Relaxed crystal structures

KTlRuCl4 (I4mm), relaxed in r2SCAN+rVV10:
{"group": "I4mm", "cell": {"a": 4.756, "c": 15.541}, "sites": [["K", "2a", 0, 0, 0.355], ["Tl", "2a", 0, 0, 0.6382], ["Ru", "2a", 0, 0, 0.0086], ["Cl", "4b", 0, 0.5, -0.0126], ["Cl", "2a", 0, 0, 0.1615], ["Cl", "2a", 0, 0, 0.8463]]}

KSnBr5 (R32), relaxed in r2SCAN+rVV10:
{"group": "R32", "cell": {"a": 6.763, "c": 17.44}, "sites": [["K", "3b", 0, 0, 0.5], ["Sn", "3a", 0, 0, 0], ["Br", "6c", 0, 0, 0.148], ["Br", "9d", 0.3748, 0, 0]]}

KPbCl5 (R32), relaxed in r2SCAN+rVV10:
{"group": "R32", "cell": {"a": 6.449, "c": 16.534}, "sites": [["K", "3b", 0, 0, 0.5], ["Pb", "3a", 0, 0, 0], ["Cl", "6c", 0, 0, 0.1506], ["Cl", "9d", 0.3837, 0, 0]]}

KGeCl5 (P4/m), relaxed in r2SCAN+rVV10:
{"group": "P4/m", "cell": {"a": 6.374, "c": 4.857}, "sites": [["K", "1d", 0.5, 0.5, 0.5], ["Ge", "1a", 0, 0, 0], ["Cl", "1b", 0, 0, 0.5], ["Cl", "4j", 0.3011, 0.1868, 0]]}

KTiBr5 (R32), relaxed in r2SCAN+rVV10:
{"group": "R32", "cell": {"a": 6.657, "c": 16.992}, "sites": [["K", "3b", 0, 0, 0.5], ["Ti", "3a", 0, 0, 0], ["Br", "6c", 0, 0, 0.1454], ["Br", "9d", 0.3613, 0, 0]]}
